Relaxed structures: In0.125Al0.8125Ga0.0625N/GaN on GaN(10−10)

Each layer is strained to the substrate's lattice, and an alloy is one quasirandom cell.

A superlattice of the two layers (Al26Ga34In4N64), relaxed in r2SCAN:
128
Lattice="10.362 0 0 0 6.364 0 0 0 21.8873" pbc="T T T"
N 0.644 1.589 0.91
In 3.881 1.59 0.9
N 6.006 1.553 0.944
Al 9.068 1.583 0.927
Al 9.072 4.777 0.939
N 0.617 4.776 0.966
Al 3.845 4.779 0.967
N 5.783 4.815 0.969
Al 1.24 0.012 1.806
Al 1.238 3.171 1.804
Ga 6.524 3.199 1.833
N 8.491 3.185 1.809
Al 6.522 6.351 1.839
N 8.433 6.355 1.811
N 3.151 3.298 1.897
N 3.146 6.252 1.902
N 0.551 0.151 3.547
N 0.562 3.033 3.55
Al 3.92 0.012 3.619
N 5.866 0.01 3.635
Al 9.023 0.028 3.62
Al 3.909 3.172 3.623
Al 9.035 3.151 3.625
N 5.842 3.174 3.675
N 3.401 4.777 4.402
Al 1.271 1.59 4.51
N 3.24 1.59 4.525
Al 6.461 1.592 4.54
N 8.382 1.591 4.531
In 1.278 4.777 4.48
Al 6.516 4.772 4.506
N 8.46 4.77 4.499
N 0.633 1.593 6.324
N 5.785 1.631 6.329
Al 9.067 1.594 6.316
N 6.061 4.74 6.33
Al 9.028 4.764 6.344
Al 3.832 1.595 6.361
In 3.93 4.772 6.419
N 0.589 4.77 6.474
Ga 6.525 0.033 7.238
N 8.488 0.02 7.214
Al 6.522 3.157 7.235
N 8.431 3.155 7.214
Al 1.222 0.011 7.257
N 3.145 0.14 7.342
N 3.138 3.044 7.344
Al 1.223 3.171 7.258
N 5.848 3.188 9.026
Al 9.014 3.194 9.024
N 0.544 3.298 9.001
N 0.555 6.249 9.006
Al 9.027 6.349 9.032
Al 3.903 0.011 9.069
Al 3.914 3.17 9.062
N 5.826 6.356 9.077
Al 6.46 1.594 9.929
N 8.399 1.589 9.889
Al 1.268 4.771 9.91
N 3.218 4.77 9.881
Al 6.464 4.768 9.921
N 8.369 4.772 9.887
In 1.31 1.595 9.968
N 3.439 1.594 9.958
N 5.897 1.593 11.739
N 0.681 4.772 11.721
Ga 3.876 4.771 11.744
N 5.842 4.769 11.711
Ga 9.066 4.772 11.734
Ga 3.944 1.591 11.81
Ga 9.019 1.59 11.775
N 0.592 1.59 11.941
Ga 1.288 3.201 12.728
N 3.251 3.184 12.69
Ga 6.479 3.195 12.679
N 8.427 3.199 12.691
Ga 1.288 6.343 12.727
Ga 6.478 6.349 12.674
N 8.426 6.345 12.69
N 3.252 6.361 12.688
Ga 3.886 3.184 14.529
N 5.839 3.183 14.52
Ga 9.066 3.186 14.533
Ga 3.886 6.362 14.529
N 5.839 6.362 14.518
Ga 9.065 6.359 14.532
N 0.656 3.196 14.562
N 0.656 6.349 14.561
N 3.247 1.591 15.448
Ga 6.476 1.591 15.447
N 3.247 4.773 15.441
Ga 6.478 4.773 15.448
Ga 1.291 1.591 15.461
N 8.43 1.591 15.456
Ga 1.295 4.773 15.479
N 8.426 4.772 15.461
N 0.658 1.591 17.304
Ga 3.883 1.591 17.291
N 5.839 1.592 17.291
Ga 9.065 1.591 17.304
N 0.65 4.773 17.305
Ga 3.891 4.773 17.267
N 5.842 4.772 17.289
Ga 9.062 4.772 17.302
Ga 1.295 3.187 18.22
N 3.249 3.199 18.19
Ga 6.476 3.184 18.22
N 8.426 3.183 18.232
N 3.248 6.348 18.189
Ga 1.294 6.359 18.218
Ga 6.476 6.362 18.214
N 8.427 6.362 18.23
Ga 3.883 3.207 20.026
Ga 3.883 6.342 20.023
N 5.843 0 20.057
N 0.651 3.204 20.052
N 5.845 3.184 20.07
Ga 9.064 3.195 20.076
N 0.65 6.343 20.05
Ga 9.064 6.35 20.073
N 3.188 1.592 20.805
Ga 1.251 1.591 20.942
Ga 6.528 1.588 20.965
N 8.479 1.59 21.014
Ga 1.295 4.774 21.006
N 3.268 4.775 21.037
Ga 6.466 4.779 21.01
N 8.433 4.773 21.043
